Relaxed surfaces of TbNbO4 (C2/c)

Miller indices refer to the conventional cell with roughly a = 7.1 Å, b = 11.0 Å, c = 5.1 Å, beta = 131.8°. A slab's termination, or an adsorbate's site, needn't be the most stable one. Unless it was free, the lattice is the bulk crystal's, which may come from another functional.

A (130) slab (8 Nb, 32 O and 8 Tb atoms), relaxed in r2SCAN+rVV10:
48
Lattice="5.0887 0 0 1.9714 9.6417 0 0 0 29.1696" pbc="T T F"
O 2.668 8.02 7.556
O 2.458 0.088 8.943
Nb 3.497 8.102 9.05
O 4.821 6.617 9.238
O 2.273 6.236 9.751
Tb 3.834 4.756 9.887
Tb 3.808 0.668 10.494
O 4.989 2.748 10.497
O 2.212 8.699 10.515
Nb 6.065 6.873 10.985
O 4.897 8.358 11.317
O 2.368 4.053 11.516
O 4.918 5.414 11.591
O 2.162 1.328 11.955
Nb 1.028 2.853 12.026
O 2.106 6.8 12.505
O 4.763 0.959 12.627
Tb 3.209 8.817 12.745
Tb 3.423 5.149 13.437
O 5.037 3.454 13.488
O 4.558 7.12 13.765
Nb 3.618 1.532 14.055
O 2.474 3.069 14.062
O 2.425 0.174 14.462
O 1.899 8.519 14.708
O 1.85 5.624 15.108
Nb 5.796 7.161 15.114
O 4.855 1.573 15.405
Tb 0.901 3.544 15.732
O 4.376 5.238 15.681
Tb 3.087 9.517 16.425
O 4.65 7.734 16.543
O 2.218 1.892 16.664
Nb 3.297 5.839 17.143
O 2.163 7.365 17.215
O 4.495 3.279 17.578
O 1.956 4.639 17.654
O 4.517 0.335 17.852
Nb 3.348 1.819 18.185
O 4.424 5.945 18.673
Tb 5.605 8.024 18.676
O 4.084 9.636 18.654
Tb 5.58 3.936 19.283
O 2.052 2.457 19.418
O 4.593 2.076 19.932
Nb 0.828 0.591 20.12
O 1.867 8.604 20.227
O 1.657 0.672 21.614

A (130) slab (8 Nb, 32 O and 8 Tb atoms), relaxed in r2SCAN+rVV10:
48
Lattice="5.0887 0 0 1.9714 9.6417 0 0 0 26.725" pbc="T T F"
O 5.229 2.302 7.65
O 6.726 8.27 7.58
Tb 3.801 0.561 7.873
O 4.878 5.534 8.595
O 4.472 8.514 8.589
O 2.248 4.165 8.848
Nb 5.754 7.113 8.778
Nb 1.045 2.865 9.151
O 2.258 1.392 9.407
O 4.691 0.759 9.867
O 2.169 6.933 9.903
Tb 3.203 8.924 10.257
Tb 3.458 5.145 10.489
O 5.003 3.385 10.629
O 4.776 7.142 10.847
Nb 3.607 1.562 11.3
O 2.576 3.135 11.472
O 2.447 0.222 11.886
O 1.87 8.557 12.1
O 1.927 5.692 12.331
Nb 5.811 7.161 12.466
O 4.88 1.552 12.639
Tb 0.89 3.541 12.911
O 4.463 5.315 12.881
O 4.569 7.724 13.844
Tb 3.053 9.498 13.814
O 2.18 1.845 14.086
Nb 3.22 5.878 14.259
O 2.015 7.347 14.394
O 2.073 4.482 14.625
O 4.613 3.176 14.839
O 4.484 0.262 15.253
Nb 3.453 1.835 15.425
O 4.256 5.897 15.878
O 2.057 0.012 16.096
Tb 5.574 7.894 16.236
Tb 5.828 4.114 16.468
O 1.774 6.106 16.822
O 2.369 2.638 16.858
O 4.802 2.005 17.318
Nb 0.927 0.532 17.574
Nb 3.277 5.926 17.947
O 6.784 8.874 17.877
O 4.559 4.525 18.136
O 4.153 7.505 18.13
Tb 3.259 2.836 18.852
O 1.831 1.095 19.075
O 2.305 4.769 19.145

A (130) slab (12 Nb, 48 O and 12 Tb atoms), relaxed in r2SCAN+rVV10 with the first 26 atoms held:
72
Lattice="5.0887 0 0 1.9714 9.6417 0 0 0 35.1852" pbc="T T F"
O 2.427 0.161 14.501
O 1.898 8.531 14.669
O 1.843 5.652 15.06
Nb 5.788 7.191 15.118
O 4.825 1.553 15.464
O 4.387 5.251 15.639
Tb 0.89 3.543 15.746
Tb 3.053 9.496 16.432
O 4.644 7.788 16.538
O 2.236 1.844 16.713
Nb 3.244 5.848 17.059
O 2.1 7.387 17.118
O 2.045 4.508 17.509
O 4.634 3.236 17.676
O 4.578 0.356 18.068
Nb 3.435 1.896 18.126
O 4.443 5.899 18.472
O 4.005 9.597 18.647
Tb 5.597 7.889 18.753
Tb 5.788 4.201 19.44
O 2.291 2.493 19.546
O 1.854 6.19 19.721
Nb 0.89 0.552 20.067
O 4.835 2.092 20.125
O 6.751 8.854 20.517
O 4.252 7.582 20.684
O 2.677 8.017 7.551
O 2.465 0.083 8.943
Nb 3.504 8.095 9.046
O 4.822 6.606 9.234
O 2.275 6.222 9.739
Tb 3.838 4.747 9.888
Tb 3.81 0.658 10.498
O 4.997 2.734 10.498
O 2.218 8.694 10.508
Nb 6.074 6.864 10.977
O 4.904 8.349 11.309
O 2.379 4.033 11.527
O 4.932 5.4 11.589
O 2.171 1.315 11.98
Nb 1.029 2.84 12.029
O 2.127 6.792 12.479
O 4.766 0.952 12.637
Tb 3.219 8.807 12.743
Tb 3.437 5.148 13.435
O 5.047 3.43 13.495
O 4.554 7.133 13.758
Nb 3.618 1.51 14.067
O 2.494 3.052 14.103
O 4.184 4.691 21.082
Nb 3.06 6.234 21.118
O 2.124 0.611 21.427
O 1.631 4.313 21.69
Tb 3.241 2.596 21.75
Tb 5.43 8.578 22.443
O 1.912 6.792 22.548
O 4.551 0.951 22.706
Nb 5.649 4.903 23.156
O 4.507 6.428 23.205
O 1.746 2.344 23.596
O 4.299 3.71 23.658
O 3.746 9.037 23.876
Nb 0.604 0.88 24.208
O 1.681 5.01 24.687
Tb 2.868 7.086 24.687
O 6.431 8.691 24.677
Tb 2.84 2.996 25.298
O 4.403 1.522 25.447
O 1.856 1.138 25.951
Nb 5.145 9.29 26.14
O 4.213 7.66 26.243
O 5.973 9.368 27.634
